Relaxed surfaces of Sc3Zr4N8 (C2/m)

Miller indices refer to the conventional cell with roughly a = 11.2 Å, b = 6.5 Å, c = 5.6 Å, beta = 109.5°. A slab's termination, or an adsorbate's site, needn't be the most stable one. Unless it was free, the lattice is the bulk crystal's, which may come from another functional.

A (20-1) slab (24 N, 9 Sc and 12 Zr atoms), relaxed in r2SCAN with the first 15 atoms held:
45
Lattice="6.463 0 0 -3.2315 6.3796 0 0 0 26.5099" pbc="T T F"
N 0 6.274 12.04
N 3.232 3.113 12.145
Sc 1.616 1.543 12.172
Sc 4.847 1.543 12.172
Zr -1.568 4.733 12.172
Zr 1.568 4.733 12.172
N 3.232 6.354 12.199
N 0 3.192 12.304
Zr 3.232 3.026 14.421
N -1.717 4.627 14.415
N 1.717 4.627 14.415
Sc 3.232 6.311 14.442
N 1.515 1.615 14.47
N 4.948 1.615 14.47
Zr 0 3.216 14.464
N 0 3.118 7.428
N 0 6.349 7.646
N 0 0.01 7.681
Zr 1.584 1.613 7.748
Zr 4.879 1.613 7.748
N 3.232 3.15 7.685
Sc -1.596 4.713 7.726
Sc 1.596 4.713 7.726
N 1.696 1.487 9.829
N 4.767 1.487 9.829
Zr 0 0.035 9.927
Sc 3.232 3.167 9.925
N -1.707 4.829 9.878
N 1.707 4.829 9.878
Zr 0 6.234 9.879
N 3.232 3.047 16.568
Sc -1.611 4.704 16.734
Sc 1.611 4.704 16.734
N 3.232 6.244 16.739
Zr 1.664 1.525 16.751
Zr 4.799 1.525 16.751
N 0 3.141 16.758
N 0 6.371 16.889
N 1.458 1.378 18.855
N 5.006 1.378 18.855
Sc 0 3.129 18.944
N -1.48 4.823 18.886
N 1.48 4.823 18.886
Zr 3.232 6.128 18.921
Zr 3.232 0 18.989

A (111) slab (48 N, 18 Sc and 24 Zr atoms), relaxed in r2SCAN:
90
Lattice="8.5054 0 0 -2.4559 12.6404 0 0 0 25.4475" pbc="T T F"
Sc 7.47 3.087 7.557
N 6.457 1.428 7.981
N 5.151 7.507 8.009
N 5.943 4.276 8.061
N 4.587 10.745 8.145
Zr 3.661 8.913 8.448
Zr 4.279 5.706 8.452
Zr 3.007 12.006 8.478
Zr 4.712 2.587 8.648
N 2.937 3.83 8.592
N 1.751 10.191 8.621
N 2.441 7.004 8.947
N 3.644 0.692 8.953
Sc 1.903 1.97 9.393
Sc 1.344 5.166 9.363
Sc 0.767 8.389 9.354
Sc 0.11 11.441 9.398
N -0.016 3.266 9.468
N -0.506 6.426 9.726
N 0.707 0.102 9.768
Zr 6.214 7.735 9.824
N -1.089 9.621 9.763
Zr 5.511 10.876 9.955
Zr 7.381 1.357 10.054
Zr 6.717 4.59 10.108
N 4.994 5.927 10.427
N 4.424 8.949 10.431
N 3.741 12.242 10.446
N 5.579 2.628 10.551
Sc 3.135 7.156 10.975
Sc 4.297 0.804 11.065
N 1.764 5.293 11.428
N 2.403 2.011 11.475
N 1.178 8.346 11.47
N 0.517 11.633 11.48
Zr 0.688 3.356 11.907
Zr -0.015 6.579 11.92
Zr -0.596 9.656 11.915
Zr 1.204 0.23 11.974
N 7.919 1.524 12.139
N 6.69 7.833 12.122
N 7.31 4.68 12.277
N 6.087 10.964 12.33
Sc 6.139 2.795 12.724
Sc 5.544 6.002 12.704
Sc 4.911 9.115 12.724
Sc 4.277 12.227 12.743
N 3.735 7.266 13.118
N 4.967 0.909 13.17
N 4.358 4.065 13.309
N 3.131 10.396 13.325
Zr 3.084 2.233 13.541
Zr 2.568 5.359 13.473
Zr 1.912 8.574 13.533
Zr 1.332 11.65 13.528
N 2.008 0.296 14.02
N 1.369 3.578 13.973
N 0.799 6.597 13.967
N 0.138 9.884 13.978
Sc -0.525 4.786 14.383
Sc -1.819 11.074 14.472
N 6.699 2.962 14.896
N 6.08 5.988 15.002
N 5.398 9.28 15.017
N 4.828 12.303 15.02
Zr 5.56 0.999 15.34
Zr 4.897 4.233 15.393
Zr 4.311 7.354 15.492
Zr 3.607 10.494 15.623
N 3.065 5.487 15.68
N 2.405 8.609 15.685
N 1.822 11.803 15.721
N 3.788 2.324 15.979
Sc 1.206 6.788 16.049
Sc 2.428 0.423 16.084
Sc 1.869 3.619 16.055
Sc 0.549 9.84 16.094
N 0.127 4.897 16.494
N -1.125 11.225 16.501
Zr 7.565 3.002 16.799
N -0.435 8.038 16.826
N 0.835 1.759 16.855
Zr 6.815 6.224 16.969
Zr 6.16 9.316 16.999
Zr 5.543 12.523 16.996
N 5.234 7.485 17.302
N 6.335 1.313 17.386
N 4.671 10.723 17.439
N 5.82 4.161 17.466
Sc 4.808 2.502 17.891
